Relaxed crystal structures

Ba5Hf4S13 (I4/mmm), relaxed in r2SCAN+rVV10:
{"group": "I4/mmm", "cell": {"a": 4.965, "c": 45.407}, "sites": [["Ba", "2a", 0, 0, 0], ["Ba", "4e", 0, 0, 0.1072], ["Ba", "4e", 0, 0, 0.211], ["Hf", "4e", 0, 0, 0.3339], ["Hf", "4e", 0, 0, 0.4449], ["S", "2b", 0, 0, 0.5], ["S", "4e", 0, 0, 0.2792], ["S", "4e", 0, 0, 0.3903], ["S", "8g", 0, 0.5, 0.0546], ["S", "8g", 0, 0.5, 0.1632]]}

Ba2ThS6 (P42/nmc), relaxed in r2SCAN+rVV10:
{"group": "P4_2/nmc", "origin": 2, "cell": {"a": 5.499, "c": 16.002}, "sites": [["Ba", "4c", 0.75, 0.25, 0.1132], ["Th", "2a", 0.75, 0.25, 0.75], ["S", "4d", 0.25, 0.25, 0.2233], ["S", "8g", 0.25, 0.5599, 0.4185]]}

BaHgS2 (Pmc21), relaxed in r2SCAN+rVV10:
{"group": "Pmc2_1", "cell": {"a": 4.218, "b": 14.363, "c": 7.337}, "sites": [["Ba", "2a", 0, 0.1015, 0], ["Ba", "2a", 0, 0.3911, 0.3221], ["Hg", "2b", 0.5, 0.142, 0.5035], ["Hg", "2b", 0.5, 0.3523, 0.8395], ["S", "2a", 0, 0.2234, 0.6155], ["S", "2b", 0.5, 0.0159, 0.2745], ["S", "2b", 0.5, 0.262, 0.1067], ["S", "2b", 0.5, 0.4688, 0.6142]]}

Ba2CdS3 (Pnma), relaxed in r2SCAN+rVV10:
{"group": "Pnma", "cell": {"a": 8.924, "b": 4.345, "c": 17.258}, "sites": [["Ba", "4c", 0.0785, 0.25, 0.2145], ["Ba", "4c", 0.2361, 0.25, 0.9578], ["Cd", "4c", 0.1215, 0.25, 0.6311], ["S", "4c", 0.0149, 0.25, 0.4038], ["S", "4c", 0.1847, 0.25, 0.775], ["S", "4c", 0.3803, 0.25, 0.5722]]}

Ba2HgS3 (Pnma), relaxed in r2SCAN+rVV10:
{"group": "Pnma", "cell": {"a": 8.92, "b": 4.35, "c": 17.266}, "sites": [["Ba", "4c", 0.076, 0.25, 0.2149], ["Ba", "4c", 0.2411, 0.25, 0.9602], ["Hg", "4c", 0.1242, 0.25, 0.6329], ["S", "4c", 0.015, 0.25, 0.404], ["S", "4c", 0.189, 0.25, 0.7778], ["S", "4c", 0.3845, 0.25, 0.5717]]}

Ba5In4Te4S7 (Imm2), relaxed in r2SCAN+rVV10:
{"group": "Imm2", "cell": {"a": 4.391, "b": 39.104, "c": 7.361}, "sites": [["Ba", "2a", 0, 0, 0], ["Ba", "4d", 0, 0.1134, 0.1506], ["Ba", "4d", 0, 0.1846, 0.6505], ["In", "4d", 0, 0.302, 0.6298], ["In", "4d", 0, 0.4458, 0.0092], ["Te", "4d", 0, 0.0893, 0.6524], ["Te", "4d", 0, 0.2407, 0.0633], ["S", "2b", 0, 0.5, 0.1831], ["S", "4d", 0, 0.3418, 0.8835], ["S", "4d", 0, 0.3474, 0.3977], ["S", "4d", 0, 0.4476, 0.6744]]}

Ba4Zr3S10 (I4/mmm), relaxed in r2SCAN+rVV10:
{"group": "I4/mmm", "cell": {"a": 5.001, "c": 35.61}, "sites": [["Ba", "4e", 0, 0, 0.3001], ["Ba", "4e", 0, 0, 0.4322], ["Zr", "2a", 0, 0, 0], ["Zr", "4e", 0, 0, 0.143], ["S", "4c", 0, 0.5, 0], ["S", "4e", 0, 0, 0.0705], ["S", "4e", 0, 0, 0.2132], ["S", "8g", 0, 0.5, 0.1392]]}
